Relaxed structures from a DFT study of these cases:
- a 2-atom Mo cluster on a free monolayer of MoS2, with one top S in 16 missing
- a single Mo adatom on a free monolayer of MoS2, with one top S in 16 missing
- a 3-atom Mo cluster on a free monolayer of MoS2, with one top S in 16 missing
- a 4-atom Mo cluster on a free monolayer of MoS2, with one top S in 16 missing
- a 5-atom Mo cluster on a free monolayer of MoS2, with one top S in 16 missing
- a 6-atom Mo cluster on a free monolayer of MoS2, with one top S in 16 missing

They can include metastable forms and reference structures, such as a clean host or a free molecule. Learned potentials proposed many of the starting structures, and made any amorphous part.

A slab (Mo21S31), relaxed in rev-vdW-DF2 with the first atom held:
52
Lattice="12.6927 0 0 -6.3464 10.9922 0 0 0 21.7" pbc="T T F"
S 1.587 0.916 2.052
S 4.777 0.824 2.133
S 7.944 0.823 2.148
S -3.103 8.999 2.053
S 0.025 9.052 2.138
S 11.109 0.78 2.188
S 0.006 3.58 2.155
S 3.196 3.588 2.152
S 6.357 3.567 2.16
S 9.534 3.554 2.168
S -1.558 6.293 2.151
S 1.614 6.321 2.168
S 4.782 6.34 2.207
S 7.93 6.302 2.181
S 6.338 9.042 2.166
S 3.219 9.056 2.21
Mo -4.688 10.033 3.51
Mo 0.01 1.732 3.701
Mo 3.18 1.734 3.692
Mo 6.355 1.729 3.724
Mo 9.513 1.713 3.732
Mo -1.575 4.475 3.732
Mo 1.599 4.482 3.727
Mo 4.779 4.47 3.736
Mo 7.938 4.458 3.736
Mo -3.154 7.215 3.698
Mo 0.015 7.229 3.723
Mo -1.585 9.97 3.68
Mo 1.583 9.999 3.709
Mo 3.177 7.226 3.766
Mo 6.392 7.25 3.773
Mo 4.825 9.969 3.787
S 1.566 0.75 5.231
S -3.245 9.064 5.218
S 4.753 0.799 5.26
S 7.933 0.81 5.302
S 11.137 0.809 5.348
S 3.18 3.542 5.285
S 6.354 3.548 5.306
S 9.532 3.546 5.299
S 0.016 3.555 5.284
S -1.573 6.318 5.283
S 1.577 6.298 5.308
S 4.756 6.306 5.314
S 7.984 6.298 5.326
S -0.016 9.075 5.271
S 3.13 9.063 5.336
Mo 6.869 9.402 5.828
Mo 6.381 7.289 6.886
Mo 4.78 9.762 6.865
Mo 6.89 8.898 8.518
Mo 4.781 8.257 8.715

A slab (Mo22S31, net moment 2 μB), relaxed in r2SCAN+rVV10 with the first atom held:
53
Lattice="12.6927 0 0 -6.3464 10.9922 0 0 0 21.7" pbc="T T F"
S 1.587 0.916 2.052
S 8.045 6.344 1.909
S 4.757 0.908 2.048
S 7.929 0.892 2.038
S 3.158 3.641 2.044
S 6.332 3.641 2.02
S 9.541 3.612 2.01
S 0.009 3.652 2.033
S -1.56 6.407 2.031
S 1.575 6.402 2.05
S 4.66 6.376 1.974
S 6.359 9.145 2.012
S -3.17 9.176 2.036
S 11.13 0.84 2.079
S 0.001 9.156 2.057
S 3.178 9.155 2.077
Mo 6.399 7.208 3.363
Mo 7.95 4.553 3.543
Mo 0.015 1.827 3.599
Mo 3.184 1.815 3.615
Mo 6.348 1.821 3.595
Mo 9.51 1.797 3.586
Mo -1.584 4.562 3.579
Mo 1.583 4.564 3.606
Mo 4.734 4.568 3.583
Mo -3.169 7.327 3.552
Mo 0.002 7.321 3.609
Mo 3.145 7.33 3.609
Mo 4.793 9.964 3.637
Mo -4.773 10.061 3.576
Mo -1.588 10.078 3.605
Mo 1.579 10.081 3.614
S 11.124 0.903 5.137
S 9.515 3.646 5.125
S 6.35 3.668 5.119
S -1.603 6.401 5.129
S 7.954 6.402 5.081
S 4.788 6.463 5.132
S 1.566 0.9 5.185
S 4.768 0.908 5.168
S 7.93 0.919 5.164
S -0.013 3.662 5.151
S 3.178 3.66 5.165
S 1.577 6.394 5.168
S -3.243 9.165 5.197
S -0.014 9.154 5.169
S 3.163 9.16 5.225
Mo 6.588 8.403 5.648
Mo -5.05 10.113 6.812
Mo 4.9 10.128 6.828
Mo 4.874 7.73 7.338
Mo 6.927 7.758 8.314
Mo 6.168 9.826 8.829

A slab (Mo22S31), relaxed in r2SCAN+rVV10 with the first atom held:
53
Lattice="12.6927 0 0 -6.3464 10.9922 0 0 0 21.7" pbc="T T F"
S 1.587 0.916 2.052
S 4.764 0.825 2.142
S 7.911 0.825 2.142
S 11.088 0.916 2.052
S -0.009 3.618 2.133
S 3.17 3.611 2.135
S 6.337 3.575 2.136
S 9.504 3.611 2.135
S 4.75 6.338 2.149
S 7.925 6.338 2.149
S -3.144 9.045 2.121
S 3.126 9.045 2.121
S 6.337 9.057 2.074
S -1.583 6.338 2.152
S 1.566 6.338 2.152
S -0.009 9.085 2.169
Mo -4.781 10.061 3.542
Mo 4.763 10.06 3.542
Mo -0.009 1.75 3.636
Mo 6.337 1.749 3.706
Mo 3.178 1.77 3.665
Mo 9.497 1.77 3.665
Mo -1.597 4.511 3.703
Mo 1.579 4.511 3.703
Mo 4.767 4.492 3.695
Mo 7.908 4.493 3.695
Mo -3.178 7.23 3.706
Mo 3.16 7.229 3.706
Mo -0.009 7.255 3.725
Mo 6.337 7.275 3.681
Mo -1.599 10.001 3.714
Mo 1.581 10.001 3.714
S 1.584 0.8 5.227
S 11.091 0.8 5.227
S -0.009 3.558 5.231
S 3.167 3.579 5.246
S 9.508 3.579 5.246
S -3.321 9.097 5.211
S 3.303 9.097 5.211
S 4.738 0.843 5.253
S 7.937 0.843 5.253
S 6.337 3.578 5.262
S -1.595 6.332 5.273
S 1.577 6.332 5.273
S 4.761 6.337 5.253
S 7.914 6.338 5.253
S -0.009 9.091 5.279
Mo 6.337 9.631 5.775
Mo 6.337 7.569 6.758
Mo -4.365 8.958 7.446
Mo 4.347 8.959 7.447
Mo 1.261 0.04 7.517
Mo 11.415 0.04 7.517

A slab (Mo22S31, net moment 2 μB), relaxed in r2SCAN+rVV10 with the first atom held:
53
Lattice="12.6927 0 0 -6.3464 10.9922 0 0 0 21.7" pbc="T T F"
S 1.587 0.916 2.052
S 11.129 1.024 1.912
S 3.095 9.091 1.911
S 4.739 0.946 2.001
S 7.923 0.925 1.98
S -0.003 3.697 2.038
S 3.157 3.677 2.047
S 6.314 3.672 2.001
S 9.527 3.686 1.991
S -1.606 6.427 2.041
S 1.56 6.403 2.038
S 7.911 6.439 2.045
S -0.012 9.148 1.991
S -3.205 9.171 2.045
S 6.36 9.156 2.011
S 4.764 6.416 2.052
Mo 4.675 10.129 3.348
Mo 9.524 1.838 3.527
Mo 7.921 4.544 3.541
Mo -1.558 10.11 3.541
Mo 1.586 10.075 3.527
Mo -0.005 1.845 3.565
Mo 3.178 1.841 3.595
Mo 6.341 1.838 3.553
Mo -1.608 4.591 3.593
Mo 1.575 4.59 3.607
Mo 4.758 4.576 3.595
Mo -3.185 7.338 3.573
Mo -0.017 7.346 3.593
Mo 3.163 7.33 3.565
Mo 6.315 7.373 3.611
Mo -4.811 10.086 3.611
S 11.129 0.843 5.064
S 4.778 0.926 5.127
S 7.945 0.912 5.082
S 6.35 3.648 5.127
S 9.502 3.635 5.115
S -0.023 3.666 5.141
S 7.92 6.326 5.134
S 1.577 6.436 5.141
S -3.102 9.22 5.133
S 0.02 9.194 5.115
S 3.251 9.181 5.064
S 1.554 0.911 5.195
S 3.17 3.669 5.158
S -1.616 6.433 5.184
S 4.751 6.448 5.195
Mo 5.794 9.483 5.642
Mo 6.447 7.431 6.702
Mo -4.795 9.943 6.703
Mo -3.577 7.565 6.836
Mo 6.309 9.188 8.385
Mo -4.39 8.034 8.818

A slab (Mo22S31, net moment 2 μB), relaxed in r2SCAN+rVV10 with the first atom held:
53
Lattice="12.6927 0 0 -6.3464 10.9922 0 0 0 21.7" pbc="T T F"
S 1.587 0.916 2.052
S 4.669 6.395 1.909
S 8.049 6.404 1.925
S 4.798 0.911 1.994
S 7.946 0.913 2.004
S 3.167 3.693 1.998
S 6.368 3.679 1.993
S 9.555 3.682 2.02
S -1.556 6.408 2.047
S 1.568 6.407 2.037
S -3.158 9.179 2.043
S 0.008 9.164 2.046
S 3.174 9.171 2.028
S 6.361 9.182 1.991
S 11.144 0.908 2.071
S 0.009 3.669 2.065
Mo 6.348 7.262 3.348
Mo 3.242 1.856 3.533
Mo 4.776 4.606 3.535
Mo 7.948 4.609 3.546
Mo 6.367 1.845 3.561
Mo 9.502 1.844 3.567
Mo 0.026 1.862 3.606
Mo -1.58 4.584 3.617
Mo 1.603 4.584 3.605
Mo -3.144 7.349 3.574
Mo 0.009 7.335 3.607
Mo 3.166 7.341 3.559
Mo -4.763 10.029 3.592
Mo 4.777 10 3.586
Mo -1.57 10.106 3.595
Mo 1.594 10.095 3.592
S 4.793 0.95 5.131
S 7.933 0.938 5.137
S 1.712 0.961 5.119
S 3.232 3.681 5.113
S 6.361 3.698 5.094
S 9.492 3.683 5.133
S 1.61 6.422 5.144
S 4.819 6.499 5.068
S 7.886 6.513 5.075
S 11.029 0.92 5.156
S 0.017 3.673 5.22
S -1.586 6.425 5.156
S -3.179 9.17 5.185
S 0.011 9.181 5.152
S 3.184 9.152 5.181
Mo 6.326 8.552 5.622
Mo 0.022 1.433 6.691
Mo -4.914 10.173 6.728
Mo 4.894 10.222 6.741
Mo 6.828 8.854 8.372
Mo 5.918 10.823 8.791

A slab (Mo22S31), relaxed in PBEsol with the first atom held:
53
Lattice="12.6927 0 0 -6.3464 10.9922 0 0 0 21.7" pbc="T T F"
S 1.587 0.916 2.052
S 4.766 0.814 2.145
S 7.913 0.814 2.145
S 11.092 0.915 2.052
S -0.007 3.612 2.132
S 3.171 3.604 2.135
S 6.339 3.563 2.136
S 9.508 3.604 2.135
S 4.749 6.329 2.15
S 7.929 6.329 2.15
S -3.141 9.036 2.126
S 3.127 9.036 2.126
S 6.339 9.04 2.074
S -1.581 6.333 2.153
S 1.568 6.333 2.153
S -0.007 9.081 2.174
Mo -4.78 10.058 3.53
Mo 4.766 10.057 3.53
Mo -0.007 1.747 3.634
Mo 6.34 1.741 3.701
Mo 3.179 1.761 3.657
Mo 9.5 1.761 3.657
Mo -1.594 4.505 3.695
Mo 1.58 4.505 3.695
Mo 4.769 4.484 3.688
Mo 7.91 4.484 3.688
Mo -3.175 7.222 3.703
Mo -0.007 7.248 3.719
Mo 3.161 7.221 3.704
Mo 6.339 7.255 3.671
Mo -1.6 9.994 3.712
Mo 1.587 9.994 3.712
S 1.584 0.792 5.215
S 4.737 0.838 5.241
S 7.942 0.838 5.241
S 11.095 0.792 5.215
S -0.007 3.553 5.216
S 3.169 3.57 5.228
S 6.339 3.569 5.247
S 9.51 3.57 5.228
S 4.762 6.328 5.237
S 7.917 6.328 5.237
S -3.336 9.092 5.196
S 3.322 9.092 5.196
S -1.59 6.323 5.257
S 1.576 6.323 5.257
S -0.007 9.084 5.264
Mo 6.339 9.627 5.736
Mo 6.339 7.56 6.693
Mo -4.37 8.937 7.409
Mo 4.356 8.937 7.41
Mo 1.264 0.015 7.475
Mo 11.416 0.015 7.475

A slab (Mo22S31), relaxed in rev-vdW-DF2 with the first atom held:
53
Lattice="12.6927 0 0 -6.3464 10.9922 0 0 0 21.7" pbc="T T F"
S 1.587 0.916 2.052
S 4.762 0.827 2.138
S 7.917 0.828 2.138
S 11.088 0.918 2.054
S -0.007 3.623 2.127
S 3.171 3.615 2.129
S 6.339 3.58 2.128
S 9.507 3.613 2.129
S -1.582 6.348 2.146
S 1.568 6.347 2.146
S 4.753 6.343 2.145
S 7.925 6.343 2.145
S -3.149 9.057 2.123
S 3.135 9.057 2.123
S 6.339 9.06 2.081
S -0.008 9.093 2.168
Mo -0.007 1.756 3.648
Mo -4.785 10.067 3.565
Mo 4.77 10.067 3.565
Mo 3.179 1.773 3.672
Mo 6.339 1.755 3.711
Mo 9.498 1.773 3.676
Mo -1.595 4.518 3.707
Mo 1.58 4.518 3.708
Mo 4.769 4.496 3.701
Mo 7.909 4.496 3.701
Mo -3.177 7.237 3.714
Mo 3.163 7.237 3.713
Mo -0.007 7.261 3.732
Mo 6.339 7.273 3.693
Mo -1.6 10.008 3.724
Mo 1.586 10.009 3.724
S -0.008 3.567 5.249
S -3.323 9.1 5.236
S 3.308 9.1 5.236
S 1.586 0.817 5.257
S 7.935 0.85 5.274
S 11.092 0.818 5.257
S 4.741 0.851 5.274
S 3.168 3.584 5.262
S 6.339 3.581 5.279
S 9.51 3.587 5.263
S -1.593 6.338 5.29
S 1.579 6.338 5.29
S 4.756 6.338 5.269
S 7.922 6.338 5.269
S -0.007 9.097 5.299
Mo 6.338 9.64 5.8
Mo 6.339 7.569 6.768
Mo -4.354 8.95 7.493
Mo 4.339 8.95 7.493
Mo 1.274 0.038 7.551
Mo 11.404 0.037 7.551

A slab (Mo22S31), relaxed in PBEsol with the first atom held:
53
Lattice="12.6927 0 0 -6.3464 10.9922 0 0 0 21.7" pbc="T T F"
S 1.587 0.916 2.052
S 11.128 1.032 1.915
S 3.074 9.066 1.915
S 4.731 0.941 2.014
S 7.915 0.916 1.993
S -0.01 3.691 2.046
S 6.3 3.661 2.014
S 9.525 3.672 2.002
S -1.604 6.412 2.045
S 1.549 6.391 2.047
S 7.904 6.424 2.039
S -0.015 9.135 2.002
S 6.366 9.138 2.003
S -3.208 9.163 2.04
S 3.153 3.665 2.063
S 4.749 6.397 2.051
Mo 4.664 10.12 3.314
Mo 9.518 1.824 3.53
Mo 7.917 4.537 3.539
Mo -1.567 10.096 3.539
Mo 1.582 10.066 3.529
Mo 0 1.846 3.564
Mo 3.164 1.834 3.607
Mo 6.334 1.829 3.558
Mo -1.611 4.58 3.596
Mo 1.566 4.581 3.611
Mo 4.743 4.572 3.607
Mo -3.186 7.325 3.559
Mo -0.021 7.333 3.597
Mo 3.151 7.306 3.565
Mo 6.301 7.347 3.588
Mo -4.809 10.088 3.59
S 11.134 0.817 5.04
S 3.262 9.17 5.041
S 4.771 0.91 5.121
S 7.94 0.901 5.079
S 6.348 3.641 5.121
S 9.492 3.625 5.106
S -0.028 3.657 5.138
S 7.906 6.337 5.096
S 1.57 6.423 5.139
S -3.132 9.204 5.096
S 0.011 9.188 5.106
S 1.542 0.903 5.198
S 3.158 3.663 5.159
S -1.628 6.425 5.177
S 4.739 6.441 5.2
Mo 5.783 9.473 5.575
Mo 6.463 7.424 6.64
Mo -4.796 9.91 6.639
Mo -3.564 7.543 6.761
Mo 6.303 9.171 8.333
Mo -4.437 8.048 8.744

A slab (Mo22S31), relaxed in rev-vdW-DF2 with the first atom held:
53
Lattice="12.6927 0 0 -6.3464 10.9922 0 0 0 21.7" pbc="T T F"
S 1.587 0.916 2.052
S 11.128 1.026 1.911
S 3.085 9.08 1.911
S 4.734 0.94 2.017
S 7.916 0.922 1.988
S -0.003 3.693 2.038
S 6.309 3.667 2.017
S 9.522 3.679 1.998
S -1.601 6.417 2.036
S 1.556 6.394 2.038
S 7.904 6.433 2.038
S -0.016 9.144 1.998
S 6.366 9.144 2.006
S -3.209 9.168 2.038
S 3.159 3.667 2.06
S 4.756 6.404 2.051
Mo 4.67 10.123 3.342
Mo 9.519 1.829 3.544
Mo 1.585 10.072 3.543
Mo 3.166 1.836 3.625
Mo 6.338 1.832 3.579
Mo 0.001 1.851 3.577
Mo 7.923 4.547 3.561
Mo -1.605 4.582 3.605
Mo 1.57 4.585 3.625
Mo 4.749 4.577 3.625
Mo -3.183 7.329 3.58
Mo -0.015 7.337 3.606
Mo 3.154 7.311 3.577
Mo 6.303 7.357 3.613
Mo -4.811 10.092 3.614
Mo -1.567 10.095 3.561
S 11.133 0.836 5.082
S 7.944 0.905 5.116
S 9.502 3.63 5.141
S 7.923 6.358 5.134
S -3.134 9.189 5.134
S 0.017 9.187 5.142
S 3.252 9.17 5.082
S 1.544 0.916 5.244
S 4.774 0.913 5.16
S 6.352 3.647 5.16
S -0.024 3.662 5.173
S 3.161 3.667 5.197
S -1.611 6.421 5.2
S 1.574 6.427 5.173
S 4.734 6.442 5.244
Mo 5.792 9.475 5.611
Mo 6.471 7.425 6.709
Mo -4.786 9.912 6.71
Mo -3.567 7.551 6.947
Mo 6.287 9.191 8.39
Mo -4.432 8.05 8.9
